Relaxed structures: I4/mmm Ba2ZrS4(001) on Pca21 HfO2(100)

1 cell of Ba2ZrS4(001) on 1 of HfO2(100), with [100] along [010]; the film is strained by +1.6% and +1.1% in the plane and −0.5% along its normal. The learned potential PET-MAD placed the film on the substrate, for up to three pairs of terminations. DFT then relaxed up to 6 Å on each side of the interface, with the rest of the substrate held and the rest of the film rigid, and the same atoms of each slab alone.

The interface (6 Ba, 14 Hf, 28 O, 12 S and 3 Zr atoms), relaxed in r2SCAN+rVV10:
63
Lattice="5.0147 0 0 0 5.0371 0 0 0 56" pbc="T T F"
O 0.015 3.817 7.61
O 2.463 1.127 7.795
Hf 1.203 2.534 8.544
Hf 3.792 4.989 8.726
O 2.72 3.434 9.412
O 0.083 1.286 9.661
O 0.11 3.794 10.2
O 2.738 0.844 10.538
Hf 3.818 2.518 11.134
Hf 1.179 5.009 11.46
O 2.18 3.27 12.031
O 4.831 1.26 12.451
O 4.823 3.772 12.758
O 2.146 0.694 13.246
Hf 1.165 2.522 13.764
Hf 3.849 0.003 14.105
O 2.869 3.213 14.624
O 0.203 1.261 15.161
O 0.203 3.779 15.32
O 2.869 0.694 15.857
Hf 3.849 2.522 16.375
Hf 1.165 0.003 16.717
O 2.146 3.213 17.235
O 4.812 1.261 17.772
O 4.812 3.779 17.931
O 2.146 0.694 18.468
Hf 1.165 2.522 18.987
Hf 3.849 0.003 19.328
O 2.869 3.213 19.846
O 0.174 1.257 20.296
O 0.182 3.809 20.713
O 2.829 0.744 21.086
Hf 3.814 2.468 21.597
Hf 1.205 0.028 22.044
O 2.334 3.401 22.567
O 0.115 1.551 22.807
O 0.027 4.114 23.721
O 2.491 0.903 23.83
Hf 1.311 2.541 24.271
Hf 3.832 0.05 25.012
O 0.135 1.57 25.543
O 2.521 3.548 25.461
S 3.806 0.003 27.642
Ba 1.312 2.536 27.885
S 1.309 0.018 30.172
Zr 3.817 0.015 30.198
S 3.821 2.533 30.188
Ba 1.31 2.533 32.378
S 3.815 0.014 32.735
S 1.308 2.532 35.443
Ba 3.818 0.014 35.801
S 1.316 0.014 38.009
Zr 1.309 2.533 38.009
S 3.816 2.534 38.011
Ba 3.818 0.014 40.219
S 1.308 2.533 40.576
S 3.815 0.014 43.284
Ba 1.31 2.533 43.642
S 1.311 0.012 45.85
Zr 3.824 0.014 45.886
S 3.825 2.53 45.851
Ba 1.321 2.532 47.954
S 3.805 0.008 48.407

The strained slab of I4/mmm Ba2ZrS4(001) alone (6 Ba, 12 S and 3 Zr atoms), relaxed in r2SCAN+rVV10:
21
Lattice="5.0147 0 0 0 5.0371 0 0 0 34.56" pbc="T T F"
S 3.809 0.005 6.884
Ba 1.319 2.538 7.334
S 1.31 0.015 9.44
Zr 3.815 0.013 9.406
S 3.826 2.531 9.438
Ba 1.312 2.534 11.648
S 3.816 0.015 12.005
S 1.309 2.533 14.713
Ba 3.819 0.015 15.07
S 1.317 0.015 17.279
Zr 1.31 2.533 17.279
S 3.817 2.535 17.281
Ba 3.819 0.015 19.489
S 1.309 2.533 19.846
S 3.816 0.015 22.554
Ba 1.312 2.534 22.911
S 1.312 0.013 25.119
S 3.826 2.531 25.121
Zr 3.825 0.014 25.155
Ba 1.322 2.533 27.224
S 3.806 0.009 27.676
